Relaxed crystal structures

Lu3Bi5O12 (I-43m), relaxed in r2SCAN:
{"group": "I-43m", "cell": {"a": 10.878}, "sites": [["Lu", "12d", 0.25, 0.5, 0], ["Bi", "12e", 0.2828, 0, 0], ["Bi", "8c", 0.2628, 0.2628, 0.2628], ["O", "24g", 0.1383, 0.1383, 0.3481], ["O", "24g", 0.8941, 0.8941, 0.5997]]}

LuBi3O6 (I-42m), relaxed in r2SCAN:
{"group": "I-42m", "cell": {"a": 10.908, "c": 11.195}, "sites": [["Lu", "8f", 0.2457, 0, 0], ["Bi", "4d", 0, 0.5, 0.25], ["Bi", "4e", 0, 0, 0.2138], ["Bi", "8g", 0.2792, 0, 0.5], ["Bi", "8i", 0.2404, 0.2404, 0.2638], ["O", "8i", 0.1065, 0.1065, 0.0991], ["O", "8i", 0.1368, 0.1368, 0.8515], ["O", "16j", 0.1045, 0.3877, 0.903], ["O", "16j", 0.1342, 0.3403, 0.6414]]}

Lu3Bi13O24 (R3), relaxed in r2SCAN:
{"group": "R3", "cell": {"a": 15.854, "c": 9.417}, "sites": [["Lu", "9b", -0.0082, 0.7314, 0.5], ["Bi", "9b", 0.6709, 0.5685, 0.8323], ["Bi", "9b", 0.8159, 0.9069, 0.1812], ["Bi", "9b", 0.191, 0.1086, 0.8115], ["Bi", "3a", 0, 0, 0.5289], ["Bi", "9b", 0.6584, 0.828, 0.823], ["O", "9b", 0.0473, 0.129, 0.4097], ["O", "9b", 0.1726, 0.3131, 0.0427], ["O", "9b", 0.779, 0.8111, 0.7696], ["O", "9b", 0.0215, 0.752, 0.7584], ["O", "9b", 0.9172, 0.8067, 0.5909], ["O", "9b", 0.8366, 0.6616, 0.8637], ["O", "9b", 0.2284, 0.2535, 0.2715], ["O", "9b", 0.0221, 0.2586, 0.2557]]}

Y3Bi13O24 (R3), relaxed in r2SCAN:
{"group": "R3", "cell": {"a": 15.864, "c": 9.521}, "sites": [["Y", "9b", 0.9948, 0.7371, 0.5], ["Bi", "9b", 0.671, 0.5707, 0.8344], ["Bi", "9b", 0.8143, 0.9056, 0.183], ["Bi", "9b", 0.1884, 0.1043, 0.8127], ["Bi", "3a", 0, 0, 0.5276], ["Bi", "9b", 0.6582, 0.8286, 0.825], ["O", "9b", 0.0548, 0.133, 0.414], ["O", "9b", 0.1696, 0.3137, 0.0432], ["O", "9b", 0.7748, 0.8066, 0.7693], ["O", "9b", 0.0211, 0.7559, 0.7622], ["O", "9b", 0.9142, 0.808, 0.5945], ["O", "9b", 0.836, 0.6655, 0.8685], ["O", "9b", 0.2295, 0.2556, 0.2688], ["O", "9b", 0.023, 0.2596, 0.2587]]}

Tm3Bi13O24 (R3), relaxed in r2SCAN:
{"group": "R3", "cell": {"a": 15.846, "c": 9.428}, "sites": [["Tm", "9b", 0.9924, 0.7325, 0.5], ["Bi", "9b", 0.6711, 0.5688, 0.8327], ["Bi", "9b", 0.8154, 0.9068, 0.1814], ["Bi", "9b", 0.1905, 0.1081, 0.8115], ["Bi", "3a", 0, 0, 0.529], ["Bi", "9b", 0.6582, 0.8282, 0.8232], ["O", "9b", 0.0494, 0.1301, 0.411], ["O", "9b", 0.1727, 0.3135, 0.0428], ["O", "9b", 0.7786, 0.8108, 0.77], ["O", "9b", 0.0213, 0.7522, 0.7584], ["O", "9b", 0.9166, 0.8068, 0.5913], ["O", "9b", 0.8367, 0.6623, 0.8645], ["O", "9b", 0.229, 0.2544, 0.2711], ["O", "9b", 0.0222, 0.2586, 0.2562]]}

Tm3Bi13O24 (P1), relaxed in r2SCAN:
{"group": "P1", "cell": {"a": 11.788, "b": 8.109, "c": 7.14, "alpha": 90.41, "beta": 111.51, "gamma": 89.53}, "sites": [["Tm", "1a", 0.0205, 0.043, 0.776], ["Tm", "1a", 0.9883, 0.991, 0.2341], ["Tm", "1a", 0.995, 0.5437, 0.7432], ["Bi", "1a", 0.0287, 0.4901, 0.2884], ["Bi", "1a", 0.5203, 0.0618, 0.7829], ["Bi", "1a", 0.493, 0.9703, 0.2402], ["Bi", "1a", 0.4924, 0.5617, 0.7339], ["Bi", "1a", 0.5233, 0.4713, 0.2797], ["Bi", "1a", 0.2613, 0.2063, 0.3567], ["Bi", "1a", 0.7763, 0.2056, 0.3808], ["Bi", "1a", 0.24, 0.7097, 0.1261], ["Bi", "1a", 0.751, 0.7065, 0.1527], ["Bi", "1a", 0.2356, 0.8306, 0.6332], ["Bi", "1a", 0.7524, 0.8247, 0.6601], ["Bi", "1a", 0.2653, 0.3314, 0.8652], ["Bi", "1a", 0.7783, 0.3266, 0.8758], ["O", "1a", 0.4044, 0.3129, 0.7309], ["O", "1a", 0.9233, 0.2859, 0.7114], ["O", "1a", 0.1006, 0.7884, 0.8045], ["O", "1a", 0.6207, 0.8088, 0.8036], ["O", "1a", 0.0921, 0.7484, 0.2924], ["O", "1a", 0.6152, 0.72, 0.2844], ["O", "1a", 0.3994, 0.2216, 0.2277], ["O", "1a", 0.8923, 0.233, 0.1981], ["O", "1a", 0.1221, 0.0805, 0.1092], ["O", "1a", 0.6183, 0.0773, 0.1231], ["O", "1a", 0.3936, 0.5781, 0.392], ["O", "1a", 0.891, 0.5738, 0.4095], ["O", "1a", 0.3896, 0.956, 0.8905], ["O", "1a", 0.8869, 0.9573, 0.9038], ["O", "1a", 0.1363, 0.4709, 0.6261], ["O", "1a", 0.6217, 0.4618, 0.6183], ["O", "1a", 0.1283, 0.0483, 0.5547], ["O", "1a", 0.6558, 0.0424, 0.5288], ["O", "1a", 0.3586, 0.5557, 0.9885], ["O", "1a", 0.8816, 0.548, 0.9475], ["O", "1a", 0.3504, 0.983, 0.4849], ["O", "1a", 0.8795, 0.984, 0.4581], ["O", "1a", 0.1438, 0.488, 0.0395], ["O", "1a", 0.6657, 0.4808, 0.0266]]}

Tm3Bi13O24 (P1), relaxed in r2SCAN:
{"group": "P1", "cell": {"a": 9.748, "b": 9.511, "c": 9.585, "alpha": 110.08, "beta": 109.83, "gamma": 108.5}, "sites": [["Tm", "1a", 0.5, 0.25, 0.75], ["Tm", "1a", 0.5138, 0.7622, 0.2399], ["Tm", "1a", 0.7166, 0.4886, 0.2194], ["Bi", "1a", 0.216, 0.4863, 0.7462], ["Bi", "1a", 0.2001, 0.7597, 0.4602], ["Bi", "1a", 0.7105, 0.2532, 0.4641], ["Bi", "1a", -0.0437, 0.2636, 0.2334], ["Bi", "1a", 0.2613, 0.0181, 0.2651], ["Bi", "1a", 0.2699, 0.2989, 0.0096], ["Bi", "1a", -0.0125, 0.7315, 0.7034], ["Bi", "1a", 0.6897, -0.0092, 0.6867], ["Bi", "1a", 0.6869, 0.699, -0.0359], ["Bi", "1a", 0.4824, 0.5202, 0.4801], ["Bi", "1a", 0.4544, -0.0048, -0.0246], ["Bi", "1a", -0.0286, 0.4841, -0.0165], ["Bi", "1a", -0.022, 0.0126, 0.4623], ["O", "1a", 0.501, 0.5064, 0.2626], ["O", "1a", 0.4864, 0.2835, 0.4443], ["O", "1a", 0.2249, 0.3861, 0.3215], ["O", "1a", 0.1367, 0.2159, 0.7238], ["O", "1a", 0.1145, 0.7418, 0.1894], ["O", "1a", 0.6863, 0.2193, 0.1906], ["O", "1a", 0.5258, 0.8125, 0.0051], ["O", "1a", 0.7482, 0.4869, -0.0325], ["O", "1a", 0.5178, 0.0234, 0.7914], ["O", "1a", 0.7614, -0.024, 0.4819], ["O", "1a", -0.019, 0.5365, 0.7869], ["O", "1a", -0.0027, 0.8072, 0.5024], ["O", "1a", 0.4608, 0.4755, 0.761], ["O", "1a", 0.473, 0.7847, 0.4627], ["O", "1a", 0.7787, 0.5194, 0.482], ["O", "1a", 0.6984, 0.7042, 0.1851], ["O", "1a", 0.6844, 0.2059, 0.6844], ["O", "1a", 0.1921, 0.7153, 0.693], ["O", "1a", 0.4675, 0.291, -0.0273], ["O", "1a", 0.2784, 0.5259, 0.0171], ["O", "1a", 0.4569, -0.0249, 0.2618], ["O", "1a", 0.2808, 0.0396, 0.4978], ["O", "1a", -0.0356, 0.4941, 0.2666], ["O", "1a", -0.0026, 0.2926, 0.4689]]}
